Relaxed crystal structures

HoNi4Sn (F-43m), relaxed in r2SCAN:
{"group": "F-43m", "cell": {"a": 6.966}, "sites": [["Ho", "4a", 0, 0, 0], ["Sn", "4c", 0.25, 0.25, 0.25], ["Ni", "16e", 0.6244, 0.6244, 0.6244]]}

ScNi4Ge (F-43m), relaxed in r2SCAN:
{"group": "F-43m", "cell": {"a": 6.708}, "sites": [["Sc", "4a", 0, 0, 0], ["Ge", "4c", 0.25, 0.25, 0.25], ["Ni", "16e", 0.6246, 0.6246, 0.6246]]}

ScNi4Si (P-6m2), relaxed in r2SCAN:
{"group": "P-6m2", "cell": {"a": 4.854, "c": 3.729}, "sites": [["Sc", "1a", 0, 0, 0], ["Si", "1c", "1/3", "2/3", 0], ["Ni", "1e", "2/3", "1/3", 0], ["Ni", "3k", 0.4995, 0.5005, 0.5]]}
